Relaxed crystal structures

FeOsO4 (P21/c), relaxed in r2SCAN+U:
{"group": "P2_1/c", "cell": {"a": 5.509, "b": 4.585, "c": 5.504, "beta": 112.94}, "sites": [["Fe", "2a", 0, 0, 0], ["Os", "2d", 0.5, 0, 0.5], ["O", "4e", 0.8389, 0.3081, 0.1412], ["O", "4e", 0.3561, 0.2946, 0.6622]]}

FeRuO4 (P21/c), relaxed in r2SCAN+U:
{"group": "P2_1/c", "cell": {"a": 5.487, "b": 4.569, "c": 5.486, "beta": 113.3}, "sites": [["Fe", "2a", 0, 0, 0], ["Ru", "2d", 0.5, 0, 0.5], ["O", "4e", 0.8382, 0.3071, 0.141], ["O", "4e", 0.3537, 0.293, 0.6627]]}

FeCrO3 (P21/c), relaxed in r2SCAN+U:
{"group": "P2_1/c", "cell": {"a": 7.36, "b": 5.031, "c": 5.39, "beta": 95.43}, "sites": [["Fe", "4e", 0.648, -0.0007, 0.7136], ["Cr", "4e", 0.85, 0.0005, 0.3052], ["O", "4e", 0.6001, 0.1494, 0.3417], ["O", "4e", 0.9051, 0.1561, 0.6459], ["O", "4e", 0.7533, 0.6972, 0.5023]]}

Fe4Cr2O9 (Cc), relaxed in r2SCAN+U:
{"group": "Cc", "cell": {"a": 23.304, "b": 5.034, "c": 5.402, "beta": 108.87}, "sites": [["Fe", "4a", 0.9517, 0.75, 0.2417], ["Fe", "4a", 0.8813, 0.7511, 0.5933], ["Fe", "4a", 0.0493, 0.2486, 0.2623], ["Fe", "4a", 0.2157, 0.7506, 0.9313], ["Cr", "4a", 0.1174, 0.2509, 0.923], ["Cr", "4a", 0.2833, 0.7489, 0.5899], ["O", "4a", 0.8655, 0.9005, 0.2159], ["O", "4a", 0.9687, 0.903, 0.6233], ["O", "4a", 0.918, 0.4445, 0.4176], ["O", "4a", 0.0346, 0.3991, 0.878], ["O", "4a", 0.1351, 0.4076, 0.2824], ["O", "4a", 0.0863, 0.9467, 0.0879], ["O", "4a", 0.2, 0.8958, 0.5436], ["O", "4a", 0.301, 0.909, 0.9485], ["O", "4a", 0.2524, 0.4461, 0.7552]]}
